Relaxed structures from a DFT study of Se on P's site at the intrinsic stacking fault on (111) in InP (F-43m)

They can include metastable forms, forms that only their symmetry keeps from distorting, and reference structures, such as a clean host or a free molecule. Many lattices were held, and may come from another functional. Learned potentials proposed many of the starting structures, and made any amorphous part.

A periodic cell with the fault and a point defect at one site (96 In, 95 P and 1 Se atoms, charge +1), relaxed in r2SCAN:
192
Lattice="12.6145 -7.283 0 0 14.566 0 0 0 27.4822" pbc="T T T"
P 6.309 -3.642 2.563
P 10.515 -3.642 2.564
P 0.003 -0.001 2.565
P 4.207 -0.001 2.564
P 8.412 -0.001 2.563
P 2.105 3.641 2.564
P 6.311 3.641 2.563
P 10.515 3.641 2.564
P 0.003 7.281 2.563
P 4.207 7.282 2.563
P 8.412 7.282 2.564
P 2.105 10.924 2.564
In 8.412 -4.855 3.412
In 2.105 -1.214 3.415
In 6.31 -1.214 3.414
In 10.514 -1.214 3.414
In 0.003 2.427 3.415
In 4.208 2.428 3.412
In 8.413 2.427 3.415
In 2.106 6.069 3.414
In 6.31 6.069 3.415
In 10.515 6.069 3.415
In 0.003 9.709 3.412
In 4.207 9.71 3.414
P 8.407 -4.852 5.992
P 2.106 -1.214 5.996
P 6.31 -1.213 5.993
P 10.514 -1.214 5.993
P 0.003 2.429 5.996
P 4.213 2.431 5.992
P 8.413 2.427 5.993
P 2.106 6.069 5.993
P 6.31 6.07 5.993
P 10.514 6.069 5.997
P 0.003 9.705 5.992
P 4.207 9.71 5.993
In 10.509 -6.065 6.832
In 4.211 -2.429 6.842
In 8.412 -2.425 6.845
In 2.111 1.218 6.832
In 6.312 1.214 6.845
In 10.513 1.213 6.845
In 0.003 4.859 6.842
In 4.208 4.858 6.845
In 8.409 4.854 6.842
In 2.107 8.496 6.845
In 6.308 8.497 6.845
In 0.003 12.132 6.832
P 10.491 -6.055 9.424
P 4.212 -2.43 9.423
P 8.408 -2.425 9.424
P 2.125 1.227 9.423
P 6.312 1.217 9.424
P 10.514 1.211 9.425
P 0.002 4.863 9.423
P 4.21 4.858 9.425
P 8.405 4.853 9.423
P 2.104 8.494 9.424
P 6.306 8.5 9.424
P 0.001 12.114 9.424
In 0.001 0.001 10.118
In 6.313 -3.642 10.291
In 10.514 -3.624 10.278
In 4.22 -0.008 10.278
In 8.411 0.001 10.285
In 6.305 3.64 10.291
In 10.499 3.635 10.278
In 2.103 3.659 10.278
In 0.002 7.288 10.291
In 4.207 7.284 10.285
In 8.397 7.275 10.278
In 2.118 10.918 10.277
P 6.309 -3.642 12.873
P 10.517 -3.618 12.863
Se 0 0.001 12.869
P 4.221 -0.015 12.863
P 8.409 0.001 12.867
P 6.305 3.64 12.873
P 10.49 3.636 12.863
P 2.097 3.665 12.863
P 0 7.286 12.873
P 4.204 7.284 12.867
P 8.392 7.267 12.863
P 2.124 10.919 12.863
In 8.401 -2.418 13.743
In 6.318 1.216 13.743
In 10.508 1.203 13.743
In 4.212 4.865 13.743
In 2.106 8.486 13.743
In 6.295 8.499 13.743
In 10.377 -5.991 13.789
In 4.216 -2.434 13.76
In 2.236 1.292 13.788
In 8.397 4.849 13.76
In -0.001 4.869 13.76
In 0 11.985 13.788
P 10.505 -6.066 16.337
P 4.205 -2.429 16.33
P 8.407 -2.427 16.319
P 12.613 -2.426 16.33
P 2.106 1.216 16.337
P 6.307 1.214 16.318
P 10.51 1.212 16.318
P 12.613 4.849 16.337
P 4.205 4.856 16.318
P 8.407 4.854 16.33
P 2.101 8.495 16.319
P 6.304 8.497 16.319
In 6.31 -3.644 17.187
In 10.508 -3.628 17.193
In 4.217 -0.005 17.193
In 8.408 0 17.184
In 12.613 0.005 17.187
In 6.302 3.639 17.187
In 10.5 3.632 17.193
In 2.104 3.655 17.193
In 4.203 7.283 17.184
In 8.395 7.279 17.193
In 12.613 7.283 17.179
In 2.111 10.915 17.193
P 12.613 7.282 19.745
P 10.509 -3.642 19.758
P 4.204 0 19.758
P 8.408 -0.001 19.752
P 12.613 -0.002 19.755
P 2.102 3.641 19.758
P 6.306 3.641 19.755
P 10.511 3.639 19.758
P 4.203 7.282 19.752
P 8.407 7.283 19.758
P 2.1 10.922 19.758
P 6.305 10.924 19.755
In 12.613 -4.856 20.613
In 6.307 -1.215 20.616
In 10.51 -1.213 20.616
In 4.205 2.428 20.617
In 8.406 2.425 20.616
In 12.613 2.424 20.617
In 2.101 6.07 20.615
In 6.304 6.068 20.616
In 10.51 6.068 20.613
In 4.204 9.708 20.616
In 8.405 9.711 20.617
In 2.101 13.351 20.613
P 6.306 -1.215 23.186
P 10.511 -1.215 23.186
P -0.001 2.425 23.183
P 4.204 2.426 23.187
P 8.409 2.426 23.186
P 2.102 6.068 23.186
P 6.306 6.068 23.186
P 10.512 6.068 23.183
P -0.001 9.709 23.187
P 4.204 9.709 23.186
P 8.408 9.709 23.187
P 2.1 13.351 23.183
In 8.409 -2.429 24.043
In 2.102 1.212 24.042
In 6.307 1.212 24.044
In 10.511 1.212 24.044
In -0.001 4.852 24.041
In 4.204 4.854 24.043
In 8.41 4.855 24.041
In 2.102 8.495 24.043
In 6.306 8.495 24.044
In 10.511 8.495 24.042
In -0.001 12.137 24.042
In 4.203 12.138 24.041
P 10.513 -6.071 26.616
P 4.205 -2.429 26.615
P 8.411 -2.429 26.617
P 2.103 1.212 26.615
P 6.308 1.212 26.617
P 10.513 1.213 26.617
P 0.001 4.853 26.615
P 4.206 4.854 26.616
P 8.411 4.854 26.615
P 2.103 8.495 26.616
P 6.308 8.495 26.617
P 0.001 12.137 26.615
In 6.308 -3.642 27.469
In 10.514 -3.643 27.469
In 0.001 -0.001 27.47
In 4.206 -0.001 27.469
In 8.411 -0.001 27.47
In 2.103 3.64 27.469
In 6.309 3.641 27.469
In 10.513 3.641 27.469
In 0.001 7.281 27.469
In 4.206 7.282 27.47
In 8.411 7.282 27.469
In 2.103 10.924 27.469

A periodic cell with the fault and a point defect at one site (96 In, 95 P and 1 Se atoms, charge +1), relaxed in r2SCAN:
192
Lattice="12.6145 -7.283 0 0 14.566 0 0 0 27.4822" pbc="T T T"
P 6.308 -3.641 2.566
P 10.513 -3.641 2.567
P 0.001 0.001 2.566
P 4.205 0.001 2.566
P 8.41 0 2.566
P 2.103 3.642 2.566
P 6.307 3.642 2.567
P 10.513 3.642 2.567
P 0.001 7.283 2.566
P 4.205 7.283 2.567
P 8.41 7.283 2.567
P 2.103 10.926 2.568
In 8.41 -4.855 3.42
In 2.103 -1.213 3.422
In 6.308 -1.213 3.42
In 10.513 -1.213 3.42
In 0.001 2.428 3.422
In 4.205 2.428 3.422
In 8.41 2.428 3.42
In 2.103 6.07 3.42
In 6.308 6.07 3.42
In 10.513 6.07 3.42
In 0 9.711 3.42
In 4.206 9.711 3.42
P 8.409 -4.855 5.996
P 2.102 -1.213 5.999
P 6.307 -1.214 5.996
P 10.512 -1.213 5.996
P 0 2.427 5.999
P 4.204 2.427 5.999
P 8.41 2.428 5.996
P 2.102 6.069 5.996
P 6.307 6.069 5.996
P 10.512 6.069 5.997
P 0 9.71 5.996
P 4.205 9.71 5.996
In 10.511 -6.069 6.847
In 4.205 -2.429 6.847
In 8.41 -2.427 6.847
In 6.308 1.214 6.847
In 10.512 1.214 6.848
In -0.001 4.856 6.847
In 4.205 4.856 6.847
In 8.41 4.855 6.847
In 2.103 8.497 6.847
In 6.307 8.497 6.848
In -0.001 12.137 6.847
In 2.102 1.214 6.852
P 8.409 -2.428 9.425
P 12.611 -2.426 9.426
P 2.102 1.213 9.436
P 6.31 1.214 9.426
P 10.51 1.213 9.426
P 4.207 4.857 9.426
P 8.41 4.855 9.425
P 12.613 4.851 9.427
P 2.102 8.496 9.425
P 6.307 8.496 9.426
P 10.508 8.497 9.426
P 4.205 12.134 9.426
In 6.309 -3.644 10.281
In 10.51 -3.641 10.28
In 4.211 -0.005 10.27
In 8.411 -0.002 10.282
In 2.102 3.649 10.27
In 6.308 3.642 10.279
In 10.509 3.639 10.282
In -0.001 7.285 10.28
In 4.204 7.285 10.282
In 8.407 7.281 10.282
In 12.607 7.278 10.27
In 2.102 10.922 10.28
P 6.31 -3.644 12.867
P 10.506 -3.639 12.867
P 4.225 -0.014 12.867
P 8.411 -0.003 12.867
P 6.311 3.644 12.866
P 10.508 3.639 12.868
P 2.101 3.665 12.867
P -0.001 7.285 12.866
P 4.203 7.285 12.867
P 8.406 7.28 12.868
P 12.592 7.269 12.868
P 2.102 10.917 12.867
In 2.101 1.213 13.562
In 10.498 -6.062 13.72
In 8.405 -2.427 13.731
In 12.6 -2.421 13.72
In 6.319 1.221 13.72
In 10.511 1.213 13.725
In 4.217 4.862 13.72
In 8.412 4.856 13.731
In 2.101 8.491 13.731
In 6.306 8.496 13.725
In -0.001 12.121 13.72
In 4.204 12.121 13.72
P 10.496 -6.055 16.306
P 8.407 -2.427 16.313
P 12.593 -2.421 16.305
Se 2.102 1.213 16.311
P 6.324 1.228 16.305
P 10.512 1.213 16.308
P 4.226 4.862 16.305
P 8.412 4.856 16.313
P 2.102 8.493 16.313
P 6.308 8.496 16.308
P 0.005 12.116 16.306
P 4.201 12.116 16.306
In 10.5 -3.636 17.194
In 4.338 -0.078 17.228
In 8.422 -0.004 17.179
In 12.611 0.012 17.18
In 6.319 3.648 17.194
In 10.503 3.632 17.18
In 2.102 3.795 17.228
In 12.482 7.205 17.229
In 4.209 7.295 17.179
In 8.397 7.279 17.18
In 2.103 10.91 17.194
In 6.317 10.915 17.18
P 8.409 0.002 19.749
P 10.515 3.642 19.75
P 4.207 7.281 19.75
P 8.412 7.285 19.75
P 6.306 -3.641 19.75
P 10.504 -3.636 19.757
P 0.004 0.002 19.772
P 4.203 0.002 19.771
P 2.103 3.639 19.771
P 6.317 3.647 19.758
P 0 7.281 19.75
P 2.104 10.914 19.758
In 12.599 -4.845 20.621
In 6.319 -1.219 20.625
In 10.511 -1.208 20.619
In 4.222 2.438 20.621
In 8.417 2.427 20.619
In 12.611 2.423 20.619
In 2.104 6.082 20.625
In 6.31 6.076 20.619
In 10.503 6.063 20.625
In 4.21 9.706 20.619
In 8.405 9.71 20.619
In 2.104 13.333 20.621
P 8.409 -4.854 23.187
P 2.103 -1.214 23.187
P 6.308 -1.213 23.191
P 10.512 -1.212 23.187
P 0 2.429 23.187
P 4.206 2.429 23.187
P 8.412 2.429 23.187
P 2.103 6.07 23.19
P 6.309 6.071 23.187
P 10.513 6.07 23.191
P 0 9.71 23.187
P 4.207 9.71 23.187
In 10.51 -6.067 24.048
In 4.206 -2.429 24.048
In 8.412 -2.427 24.049
In 2.104 1.215 24.046
In 6.31 1.215 24.048
In -0.001 4.857 24.048
In 4.208 4.858 24.048
In 8.41 4.856 24.049
In 2.104 8.499 24.049
In 0.001 12.136 24.048
In 10.513 1.215 24.05
In 6.308 8.497 24.05
P 10.513 -6.068 26.618
P 4.205 -2.427 26.618
P 8.411 -2.427 26.619
P 2.103 1.215 26.617
P 6.308 1.215 26.618
P 10.513 1.215 26.62
P 0.001 4.856 26.618
P 4.206 4.856 26.618
P 8.411 4.856 26.619
P 2.103 8.498 26.619
P 6.308 8.497 26.62
P 0.001 12.139 26.618
In 6.308 -3.641 27.475
In 10.513 -3.641 27.476
In 0.001 0.001 27.475
In 4.206 0.001 27.475
In 8.41 0.001 27.475
In 2.103 3.642 27.475
In 6.308 3.642 27.476
In 10.513 3.642 27.476
In 0.001 7.284 27.475
In 4.206 7.284 27.476
In 8.411 7.284 27.476
In 2.103 10.925 27.477

A periodic cell with the fault and a point defect at one site (96 In, 95 P and 1 Se atoms, charge +1), relaxed in r2SCAN:
192
Lattice="12.6145 -7.283 0 0 14.566 0 0 0 27.4822" pbc="T T T"
P 6.307 -3.642 2.559
P 10.507 -3.639 2.559
P 4.205 -0.001 2.562
P 8.41 0 2.56
P 12.613 0.001 2.559
P 2.102 3.643 2.562
P 6.31 3.644 2.558
P 10.511 3.64 2.56
P 4.205 7.284 2.56
P 8.408 7.283 2.56
P 12.612 7.282 2.562
P 2.102 10.92 2.559
In 12.609 -4.852 3.399
In 6.31 -1.216 3.407
In 10.512 -1.212 3.411
In 4.209 2.431 3.398
In 8.41 2.427 3.411
In 12.612 2.427 3.411
In 2.102 6.073 3.407
In 6.306 6.07 3.411
In 10.508 6.067 3.408
In 4.206 9.71 3.411
In 8.408 9.71 3.411
In 2.102 13.347 3.399
P 8.408 -4.854 5.992
P 12.593 -4.843 5.99
P 6.315 -1.219 5.989
P 10.51 -1.212 5.992
P 4.225 2.44 5.99
P 8.411 2.428 5.992
P 2.101 6.08 5.989
P 6.308 6.071 5.992
P 10.502 6.064 5.989
P -0.001 9.709 5.992
P 4.205 9.71 5.992
P 2.101 13.329 5.99
In 2.103 1.215 6.688
In 4.22 -2.432 6.84
In 6.319 1.202 6.84
In 10.512 1.214 6.847
In 0.004 4.872 6.84
In 4.2 4.873 6.839
In 12.597 4.851 6.84
In 6.307 8.497 6.847
In 10.499 8.485 6.84
In 8.416 -2.431 6.853
In 8.402 4.851 6.853
In 2.102 8.506 6.853
P 10.496 -6.053 9.419
P 8.408 -2.426 9.429
P 12.593 -2.42 9.42
Se 2.103 1.215 9.429
P 6.325 1.23 9.419
P 10.512 1.214 9.424
P 4.227 4.863 9.419
P 8.412 4.857 9.43
P 2.103 8.495 9.429
P 6.308 8.498 9.423
P 0.005 12.117 9.42
P 4.201 12.117 9.42
In 10.501 -3.634 10.317
In 4.341 -0.077 10.349
In 8.422 -0.002 10.301
In 12.611 0.013 10.301
In 6.319 3.649 10.316
In 10.504 3.633 10.301
In 2.103 3.799 10.35
In 12.479 7.205 10.35
In 4.209 7.296 10.301
In 8.398 7.281 10.301
In 2.103 10.912 10.317
In 6.316 10.916 10.301
P 6.309 -3.642 12.877
P 10.511 -3.64 12.886
P 4.21 -0.002 12.898
P 8.412 0 12.877
P 2.103 3.647 12.898
P 6.31 3.643 12.886
P 10.512 3.641 12.877
P 0.001 7.285 12.877
P 4.206 7.285 12.877
P 8.41 7.283 12.877
P 12.611 7.281 12.898
P 2.103 10.923 12.887
In 8.406 -2.425 13.749
In 2.103 1.214 13.745
In 10.513 1.214 13.746
In 8.415 4.858 13.749
In 2.103 8.492 13.749
In 6.308 8.497 13.746
In 12.604 -2.418 13.756
In 6.321 1.219 13.756
In 12.613 4.841 13.756
In 4.217 4.865 13.756
In 10.499 8.502 13.756
In 4.208 12.124 13.756
P 10.512 -6.069 16.327
P 4.206 -2.429 16.327
P 8.41 -2.427 16.323
P 2.103 1.214 16.317
P 6.309 1.214 16.327
P 10.513 1.214 16.321
P 0 4.856 16.327
P 4.206 4.857 16.327
P 8.411 4.856 16.323
P 2.103 8.496 16.323
P 6.308 8.497 16.321
P 0 12.137 16.327
In 6.31 -3.643 17.183
In 10.511 -3.64 17.184
In 0.001 0 17.182
In 4.207 0 17.182
In 8.413 -0.001 17.184
In 2.104 3.642 17.181
In 6.31 3.643 17.184
In 10.511 3.64 17.184
In 0 7.286 17.183
In 4.206 7.286 17.184
In 8.408 7.282 17.184
In 2.104 10.922 17.184
P 6.308 -3.642 19.753
P 10.513 -3.642 19.754
P 0.001 0 19.752
P 4.204 0 19.752
P 8.411 0 19.753
P 2.103 3.64 19.751
P 6.308 3.641 19.753
P 10.512 3.641 19.753
P 0 7.283 19.753
P 4.206 7.283 19.753
P 8.41 7.283 19.753
P 2.103 10.924 19.754
In 8.41 -4.856 20.61
In 2.103 -1.214 20.61
In 6.308 -1.214 20.608
In 10.513 -1.214 20.61
In 0.001 2.427 20.61
In 4.206 2.427 20.61
In 8.41 2.427 20.61
In 2.103 6.069 20.608
In 6.308 6.069 20.61
In 10.513 6.069 20.608
In 0 9.71 20.61
In 4.206 9.711 20.61
P 8.41 -4.856 23.183
P 2.102 -1.214 23.183
P 6.307 -1.214 23.182
P 10.513 -1.214 23.183
P 0 2.427 23.183
P 4.205 2.427 23.183
P 8.409 2.427 23.183
P 2.102 6.069 23.182
P 6.307 6.068 23.183
P 10.513 6.069 23.182
P 0 9.711 23.183
P 4.205 9.711 23.183
In 10.512 -6.07 24.037
In 4.205 -2.427 24.037
In 8.41 -2.428 24.036
In 2.103 1.214 24.037
In 6.307 1.213 24.036
In 10.512 1.214 24.036
In 0.001 4.855 24.037
In 4.204 4.855 24.036
In 8.41 4.855 24.036
In 2.103 8.497 24.036
In 6.307 8.496 24.036
In 0 12.138 24.037
P 10.511 -6.07 26.613
P 4.205 -2.428 26.613
P 8.409 -2.428 26.612
P 2.102 1.214 26.614
P 6.307 1.213 26.613
P 10.511 1.214 26.612
P 0 4.855 26.613
P 4.204 4.856 26.613
P 8.41 4.855 26.612
P 2.102 8.496 26.612
P 6.307 8.496 26.612
P -0.001 12.138 26.613
In 6.307 -3.642 27.462
In 10.511 -3.641 27.462
In 0 0 27.463
In 4.205 0 27.464
In 8.41 0 27.463
In 2.102 3.642 27.464
In 6.307 3.642 27.46
In 10.511 3.641 27.463
In -0.001 7.283 27.462
In 4.205 7.283 27.463
In 8.409 7.283 27.464
In 2.102 10.924 27.462

A periodic cell with the fault and a point defect at one site (96 In, 95 P and 1 Se atoms, charge +1), relaxed in r2SCAN:
192
Lattice="12.6145 -7.283 0 0 14.566 0 0 0 27.4822" pbc="T T T"
P 6.305 -3.641 2.562
P 10.492 -3.635 2.555
Se 0 -0.001 2.564
P 4.221 0.013 2.554
P 8.409 -0.001 2.558
P 2.121 3.648 2.554
P 6.308 3.642 2.562
P 10.514 3.62 2.554
P -0.001 7.28 2.562
P 4.204 7.282 2.558
P 8.392 7.296 2.555
P 2.099 10.903 2.555
In 8.398 -4.85 3.442
In 6.319 -1.218 3.431
In 10.508 -1.202 3.431
In 4.215 2.433 3.442
In 8.4 2.418 3.431
In 2.105 6.08 3.431
In 6.295 6.065 3.431
In -0.001 9.698 3.442
In 4.213 9.701 3.431
In 2.237 -1.292 3.483
In -0.001 2.58 3.482
In 10.378 5.992 3.482
P 12.611 -4.859 6.025
P 6.303 -1.212 6.002
P 10.508 -1.216 6.002
P 4.21 2.432 6.007
P 8.409 2.427 6.002
P 12.611 2.418 6.007
P 2.1 6.067 6.002
P 6.305 6.07 6.002
P 10.511 6.07 6.025
P 4.199 9.71 6.002
P 8.398 9.715 6.007
P 2.097 13.353 6.026
In 8.405 -2.423 6.87
In 12.612 -2.416 6.877
In 2.116 1.223 6.874
In 6.31 1.213 6.87
In 10.506 1.209 6.87
In 8.396 4.849 6.878
In 12.611 4.836 6.874
In 4.204 4.86 6.87
In 2.103 8.492 6.87
In 6.299 8.496 6.87
In 10.493 8.506 6.874
In 4.213 12.132 6.878
P 8.406 -2.426 9.438
P 12.611 -2.427 9.442
P 2.1 1.215 9.439
P 6.305 1.214 9.438
P 10.508 1.213 9.438
P 4.202 4.857 9.438
P 8.406 4.856 9.442
P 12.611 4.855 9.439
P 2.1 8.496 9.438
P 6.303 8.497 9.438
P 10.508 8.498 9.439
P 4.201 12.139 9.442
In 12.611 -7.283 10.302
In 6.306 -3.642 10.304
In 10.507 -3.64 10.304
In 4.204 0.002 10.304
In 8.407 0.001 10.305
In 12.612 0.002 10.304
In 2.101 3.643 10.304
In 6.303 3.641 10.304
In 10.509 3.64 10.304
In 4.202 7.283 10.305
In 8.405 7.285 10.304
In 2.099 10.923 10.304
P 12.612 -7.281 12.877
P 6.305 -3.64 12.879
P 10.51 -3.64 12.879
P 4.203 0.002 12.879
P 8.408 0.001 12.88
P 12.612 0.002 12.879
P 2.101 3.643 12.879
P 6.305 3.643 12.879
P 10.51 3.643 12.879
P 4.203 7.284 12.88
P 8.408 7.285 12.879
P 2.1 10.926 12.879
In 10.51 -6.068 13.739
In 4.203 -2.426 13.739
In 8.408 -2.426 13.74
In 12.612 -2.426 13.738
In 2.1 1.215 13.739
In 6.305 1.215 13.739
In 10.51 1.215 13.74
In 4.203 4.857 13.74
In 8.407 4.857 13.738
In 12.612 4.857 13.739
In 2.1 8.498 13.74
In 6.305 8.498 13.74
P 10.513 -6.067 16.318
P 4.205 -2.425 16.317
P 8.41 -2.426 16.318
P 2.103 1.216 16.317
P 6.307 1.216 16.318
P 10.513 1.217 16.318
P 0.001 4.858 16.317
P 4.205 4.857 16.318
P 8.41 4.858 16.317
P 2.103 8.5 16.318
P 6.308 8.499 16.318
P 0.001 12.141 16.317
In 6.308 -3.639 17.17
In 10.513 -3.639 17.17
In 0.001 0.002 17.171
In 4.205 0.002 17.17
In 8.411 0.002 17.168
In 2.103 3.644 17.17
In 6.308 3.644 17.169
In 10.513 3.644 17.17
In 0.001 7.285 17.17
In 4.206 7.285 17.168
In 8.411 7.285 17.17
In 2.103 10.927 17.17
P 6.309 -3.639 19.745
P 10.515 -3.639 19.746
P 0.003 0.003 19.747
P 4.207 0.002 19.746
P 8.412 0.003 19.744
P 2.105 3.644 19.746
P 6.31 3.644 19.745
P 10.515 3.644 19.746
P 0.003 7.285 19.745
P 4.207 7.286 19.744
P 8.412 7.285 19.746
P 2.105 10.927 19.746
In 8.412 -4.853 20.595
In 2.105 -1.211 20.597
In 6.311 -1.211 20.596
In 10.514 -1.211 20.596
In 0.003 2.43 20.597
In 4.208 2.43 20.594
In 8.412 2.43 20.596
In 2.106 6.072 20.596
In 6.309 6.072 20.596
In 10.515 6.072 20.597
In 0.003 9.713 20.594
In 4.208 9.713 20.596
P 8.409 -4.851 23.174
P 2.106 -1.213 23.178
P 6.312 -1.212 23.175
P 10.515 -1.211 23.175
P 0.003 2.43 23.178
P 4.212 2.431 23.174
P 8.413 2.428 23.175
P 2.107 6.071 23.175
P 6.309 6.071 23.175
P 10.515 6.07 23.178
P 0.004 9.707 23.174
P 4.209 9.711 23.175
In 10.51 -6.065 24.015
In 4.211 -2.428 24.022
In 8.414 -2.425 24.027
In 2.111 1.218 24.015
In 6.312 1.214 24.027
In 10.514 1.215 24.027
In 0.003 4.86 24.022
In 4.208 4.858 24.027
In 8.41 4.855 24.022
In 2.107 8.498 24.027
In 6.31 8.497 24.027
In 0.003 12.133 24.015
P 10.494 -6.057 26.606
P 4.216 -2.433 26.603
P 8.412 -2.427 26.608
P 2.126 1.226 26.606
P 6.311 1.214 26.608
P 10.513 1.213 26.608
P 0.002 4.866 26.603
P 4.207 4.856 26.607
P 8.403 4.85 26.604
P 2.106 8.496 26.608
P 6.308 8.496 26.608
P 0.002 12.114 26.606
In 0.003 0 27.302
In 6.316 -3.646 27.468
In 10.519 -3.625 27.456
In 4.219 -0.013 27.456
In 8.412 0 27.463
In 6.302 3.638 27.467
In 10.497 3.638 27.456
In 2.099 3.659 27.456
In 0.002 7.291 27.468
In 4.207 7.283 27.463
In 8.4 7.27 27.456
In 2.122 10.921 27.456

A periodic cell with the fault and a point defect at one site (96 In, 95 P and 1 Se atoms, charge +1), relaxed in r2SCAN:
192
Lattice="12.6145 -7.283 0 0 14.566 0 0 0 27.4822" pbc="T T T"
In 10.502 -3.634 0.009
In 4.339 -0.076 0.048
In 8.423 -0.002 -0.003
In 12.612 0.014 -0.002
In 6.319 3.649 0.009
In 10.504 3.633 -0.002
In 2.103 3.797 0.048
In 12.481 7.207 0.049
In 4.209 7.297 -0.002
In 8.398 7.28 -0.002
In 2.103 10.913 0.009
In 6.318 10.916 -0.002
P 6.306 -3.64 2.569
P 10.505 -3.636 2.574
P 0.004 0.003 2.592
P 4.203 0.002 2.591
P 8.409 0.003 2.568
P 2.103 3.639 2.591
P 6.316 3.647 2.574
P 10.515 3.643 2.568
P 0 7.282 2.569
P 4.207 7.282 2.568
P 8.412 7.286 2.568
P 2.103 10.916 2.574
In 12.599 -4.844 3.441
In 6.319 -1.219 3.444
In 10.511 -1.207 3.437
In 4.222 2.438 3.44
In 8.416 2.428 3.437
In 12.611 2.425 3.437
In 2.103 6.082 3.444
In 6.31 6.076 3.437
In 10.502 6.064 3.444
In 4.21 9.707 3.437
In 8.405 9.71 3.437
In 2.104 13.334 3.44
P 8.409 -4.854 6.005
P 2.103 -1.214 6.006
P 6.308 -1.213 6.009
P 10.512 -1.212 6.005
P 0 2.429 6.006
P 4.206 2.429 6.006
P 8.412 2.429 6.005
P 2.103 6.07 6.009
P 6.309 6.071 6.005
P 10.512 6.07 6.01
P 0 9.71 6.005
P 4.206 9.71 6.005
In 10.511 -6.067 6.867
In 4.206 -2.43 6.867
In 8.411 -2.428 6.867
In 12.613 -2.425 6.867
In 2.103 1.215 6.865
In 6.31 1.216 6.867
In 10.513 1.215 6.868
In 4.208 4.857 6.867
In 8.409 4.855 6.867
In 2.103 8.499 6.867
In 6.308 8.498 6.868
In 0 12.137 6.867
P 10.512 -6.068 9.436
P 4.205 -2.427 9.436
P 8.41 -2.427 9.437
P 2.103 1.214 9.435
P 6.307 1.215 9.436
P 10.512 1.214 9.437
P 0 4.856 9.436
P 4.205 4.855 9.436
P 8.41 4.856 9.437
P 2.103 8.497 9.437
P 6.307 8.497 9.437
P 0 12.139 9.436
In 6.307 -3.641 10.298
In 10.512 -3.641 10.298
In 0 0.001 10.297
In 4.205 0 10.297
In 8.41 0.001 10.298
In 2.103 3.642 10.297
In 6.308 3.642 10.299
In 10.512 3.642 10.298
In 0 7.283 10.298
In 4.205 7.283 10.298
In 8.41 7.283 10.298
In 2.103 10.925 10.298
P 6.307 -3.641 12.877
P 10.512 -3.641 12.876
P 0 0 12.876
P 4.204 0 12.876
P 8.409 0 12.876
P 2.102 3.641 12.875
P 6.307 3.641 12.877
P 10.512 3.642 12.876
P 0 7.283 12.877
P 4.204 7.283 12.876
P 8.41 7.283 12.876
P 2.102 10.924 12.876
In 10.512 -6.069 13.733
In 4.204 -2.427 13.733
In 8.409 -2.428 13.733
In 2.102 1.214 13.733
In 6.307 1.214 13.733
In 10.511 1.214 13.732
In 0 4.855 13.733
In 4.204 4.855 13.733
In 8.409 4.855 13.733
In 2.102 8.497 13.733
In 6.307 8.497 13.732
In 0 12.138 13.733
P 10.512 -6.069 16.315
P 4.205 -2.428 16.315
P 8.409 -2.427 16.314
P 2.102 1.214 16.315
P 6.307 1.214 16.315
P 10.512 1.214 16.313
P 0 4.855 16.315
P 4.204 4.855 16.315
P 8.41 4.855 16.314
P 2.102 8.496 16.314
P 6.307 8.497 16.313
P 0 12.138 16.315
In 6.307 -3.642 17.163
In 10.511 -3.641 17.161
In 0 0 17.163
In 4.205 0 17.163
In 8.41 0 17.163
In 2.102 3.642 17.163
In 6.308 3.642 17.162
In 10.512 3.641 17.163
In -0.001 7.283 17.163
In 4.205 7.283 17.163
In 8.409 7.283 17.163
In 2.102 10.924 17.161
P 10.507 -3.639 19.741
P -0.001 -0.001 19.744
P 4.205 -0.001 19.744
P 8.41 0 19.742
P 12.613 0.001 19.742
P 2.102 3.642 19.744
P 6.311 3.644 19.741
P 10.511 3.64 19.742
P 4.205 7.283 19.741
P 8.408 7.283 19.742
P 2.102 10.919 19.741
P 6.307 10.923 19.742
In 12.609 -4.852 20.58
In 6.31 -1.216 20.588
In 10.512 -1.212 20.593
In 4.21 2.431 20.581
In 8.411 2.427 20.594
In 12.613 2.427 20.594
In 2.102 6.073 20.588
In 6.307 6.071 20.594
In 10.509 6.068 20.589
In 4.206 9.71 20.593
In 8.408 9.71 20.594
In 2.102 13.346 20.58
P 8.409 -4.855 23.174
P 12.594 -4.843 23.171
P 6.316 -1.219 23.17
P 10.512 -1.212 23.174
P 4.225 2.44 23.172
P 8.41 2.428 23.174
P 2.102 6.08 23.17
P 6.307 6.07 23.174
P 10.503 6.064 23.17
P -0.001 9.71 23.174
P 4.205 9.71 23.174
P 2.102 13.328 23.172
In 2.102 1.214 23.87
In 4.222 -2.432 24.023
In 8.417 -2.431 24.034
In 6.319 1.202 24.023
In 10.512 1.214 24.03
In 0.005 4.873 24.022
In 4.2 4.872 24.023
In 8.403 4.852 24.034
In 12.598 4.852 24.023
In 2.103 8.505 24.034
In 6.307 8.497 24.029
In 10.5 8.485 24.023
P 10.496 -6.055 26.603
P 8.409 -2.426 26.611
P 12.595 -2.419 26.603
Se 2.103 1.215 26.613
P 6.325 1.228 26.603
P 10.513 1.215 26.607
P 4.225 4.864 26.603
P 8.412 4.857 26.611
P 2.103 8.496 26.611
P 6.308 8.498 26.607
P 0.004 12.118 26.604
P 4.203 12.118 26.603
